Relaxed point defects in HfScCuAl3 (R3m)

Each is one defect in a periodic cell, named by the atoms that it adds and removes. Nearby atoms may have rearranged, and its site needn't be the most stable one. Unless it was free, the lattice is the bulk crystal's, which may come from another functional.

One Sc vacancy (Al24Cu8Hf8Sc7, net moment 5.4 μB), relaxed in r2SCAN:
47
Lattice="-5.2941 3.0565 8.2615 -5.2941 -3.0565 -8.2615 0 -6.1131 8.2615" pbc="T T T"
Cu -5.294 -3.057 -8.239
Al -5.294 -4.573 -6.177
Al -6.607 -2.298 -6.177
Al -3.981 -2.298 -6.177
Hf -5.294 -3.057 -3.458
Al -5.294 -7.633 -2.044
Al -9.258 -0.768 -2.044
Al -1.33 -0.768 -2.044
Hf -5.294 -5.99 0.491
Hf -7.835 -1.59 0.491
Hf -2.753 -1.59 0.491
Al -7.932 -6.109 2.058
Al -2.656 -6.109 2.058
Al -9.256 -3.815 2.058
Al -6.622 -3.823 2.082
Al -3.967 -3.823 2.082
Al -1.332 -3.815 2.058
Al -5.294 -1.524 2.082
Al -6.618 0.754 2.058
Al -3.97 0.754 2.058
Sc -5.294 -6.117 3.599
Sc -7.944 -1.526 3.599
Sc -2.644 -1.526 3.599
Cu -5.294 -3.057 4.138
Hf -7.955 -4.593 4.659
Hf -2.633 -4.593 4.659
Hf -5.294 0.016 4.659
Al -6.624 -6.859 6.172
Al -3.964 -6.859 6.172
Al -5.294 -4.576 6.188
Al -9.252 -2.307 6.172
Al -6.61 -2.297 6.188
Al -3.978 -2.297 6.188
Al -1.336 -2.307 6.172
Al -7.922 -0.004 6.172
Al -2.666 -0.004 6.172
Sc -7.952 -4.591 7.737
Sc -2.637 -4.591 7.737
Sc -5.294 0.012 7.737
Cu -5.294 -6.08 8.261
Cu -7.913 -1.545 8.261
Cu -2.675 -1.545 8.261
Hf -5.294 -3.057 8.794
Sc -5.294 -3.057 11.866
Cu -7.92 -4.573 12.386
Cu -2.668 -4.573 12.386
Cu -5.294 -0.024 12.386

One Hf vacancy (Al24Cu8Hf7Sc8, net moment 5.2 μB), relaxed in r2SCAN:
47
Lattice="-5.2941 3.0565 8.2615 -5.2941 -3.0565 -8.2615 0 -6.1131 8.2615" pbc="T T T"
Al -5.294 -7.646 -2.056
Al -9.268 -0.762 -2.056
Al -1.32 -0.762 -2.056
Sc -5.294 -3.057 -0.651
Cu -7.941 -4.584 0.002
Cu -2.648 -4.584 0.002
Cu -5.294 -0.001 0.002
Hf -5.294 -6.117 0.537
Hf -7.944 -1.526 0.537
Hf -2.644 -1.526 0.537
Al -6.613 -3.818 2.047
Al -3.975 -3.818 2.047
Al -5.294 -1.534 2.047
Al -7.932 -6.109 2.067
Al -2.656 -6.109 2.067
Al -9.257 -3.815 2.067
Al -1.331 -3.815 2.067
Al -6.619 0.755 2.067
Al -3.969 0.755 2.067
Sc -5.294 -6.209 3.638
Sc -8.024 -1.48 3.638
Sc -2.564 -1.48 3.638
Cu -5.294 -3.057 4.119
Hf -7.936 -4.582 4.655
Hf -2.652 -4.582 4.655
Hf -5.294 -0.006 4.655
Al -6.651 -6.852 6.222
Al -3.937 -6.852 6.222
Al -5.294 -4.585 6.18
Al -9.259 -2.334 6.222
Al -6.618 -2.292 6.18
Al -3.97 -2.292 6.18
Al -1.329 -2.334 6.222
Al -7.902 0.016 6.222
Al -2.686 0.016 6.222
Sc -7.923 -4.574 7.734
Sc -2.666 -4.574 7.734
Sc -5.294 -0.021 7.734
Hf -5.294 -3.057 8.794
Al -9.263 -5.348 10.278
Al -1.325 -5.348 10.278
Al -5.294 1.526 10.278
Sc -5.294 -3.057 11.862
Cu -7.873 -4.545 12.398
Cu -2.715 -4.545 12.398
Cu -5.294 -0.079 12.398
Cu -5.294 -3.057 16.501

One Cu vacancy (Al24Cu7Hf8Sc8, net moment 9 μB), relaxed in r2SCAN:
47
Lattice="-5.2941 3.0565 8.2615 -5.2941 -3.0565 -8.2615 0 -6.1131 8.2615" pbc="T T T"
Cu -5.294 -6.103 -4.132
Cu -7.933 -1.533 -4.132
Cu -2.655 -1.533 -4.132
Hf -5.294 -3.057 -3.619
Al -5.294 -7.629 -2.055
Al -6.614 -5.346 -2.07
Al -3.974 -5.346 -2.07
Al -7.937 -3.055 -2.07
Al -2.651 -3.055 -2.07
Al -9.254 -0.77 -2.055
Al -6.617 -0.769 -2.07
Al -3.971 -0.769 -2.07
Al -1.334 -0.77 -2.055
Sc -5.294 -3.057 -0.528
Cu -7.939 -4.584 0.003
Cu -2.649 -4.584 0.003
Cu -5.294 -0.002 0.003
Hf -5.294 -6.068 0.534
Hf -7.902 -1.551 0.534
Hf -2.686 -1.551 0.534
Al -2.643 -6.108 2.07
Al -6.622 -3.823 2.075
Al -3.966 -3.823 2.075
Al -1.326 -3.827 2.07
Al -5.294 -1.523 2.075
Al -6.611 0.765 2.07
Al -3.977 0.765 2.07
Sc -5.294 -6.12 3.593
Sc -7.947 -1.525 3.593
Sc -2.641 -1.525 3.593
Cu -5.294 -3.057 4.135
Hf -7.948 -4.589 4.676
Hf -2.64 -4.589 4.676
Hf -5.294 0.008 4.676
Al -5.294 -4.581 6.192
Al -6.614 -2.294 6.192
Al -3.974 -2.294 6.192
Sc -7.917 -4.571 7.735
Sc -2.671 -4.571 7.735
Sc -5.294 -0.028 7.735
Hf -5.294 -3.057 8.797
Al -9.266 -5.35 10.293
Al -1.322 -5.35 10.293
Al -2.652 -3.051 10.332
Al -3.968 -0.771 10.332
Al -5.294 1.53 10.293
Sc -5.294 -3.057 11.879

One Al vacancy (Al23Cu8Hf8Sc8, net moment 7.6 μB), relaxed in r2SCAN:
47
Lattice="-5.2941 3.0565 8.2615 -5.2941 -3.0565 -8.2615 0 -6.1131 8.2615" pbc="T T T"
Al -3.975 -2.296 -6.194
Cu -7.926 -1.527 -4.123
Hf -5.311 -3.101 -3.616
Al -6.613 -5.351 -2.062
Al -2.717 -2.989 -2.086
Al -6.551 -0.789 -2.046
Sc -5.319 -3.096 -0.519
Cu -7.943 -4.584 0.006
Cu -2.649 -4.573 -0.007
Cu -0.011 -0.004 -0.007
Hf -5.286 -6.117 0.539
Hf -7.925 -1.523 0.523
Hf -2.656 -1.523 0.522
Al -7.939 -6.108 2.073
Al -2.646 -6.107 2.067
Al -9.259 -3.824 2.068
Al -6.62 -3.825 2.073
Al -3.964 -3.82 2.06
Al -5.295 -1.528 2.058
Al -6.616 0.763 2.073
Al -1.321 0.758 2.06
Sc -5.272 -6.126 3.615
Sc -7.942 -1.52 3.613
Sc -2.649 -1.527 3.603
Cu -5.288 -3.071 4.139
Cu -0.004 -3.054 4.13
Hf -2.617 -4.547 4.646
Hf -7.915 -4.6 4.665
Hf -5.289 -0.003 4.65
Al -1.417 -6.85 6.176
Al -10.58 -4.584 6.197
Al -5.239 -4.63 6.215
Al -9.261 -2.3 6.197
Al -6.614 -2.29 6.194
Al -3.98 -2.288 6.196
Al -2.656 0.006 6.196
Al -3.971 2.288 6.194
Sc -7.947 -4.581 7.738
Sc -2.626 -4.543 7.743
Sc -5.313 0.011 7.732
Cu -5.325 -6.095 8.285
Hf -5.29 -3.073 8.785
Al -3.971 -5.349 10.32
Al -6.618 -0.765 10.315
Al -5.294 1.529 10.315
Sc -5.302 -3.06 11.874
Cu -7.941 -4.585 12.38
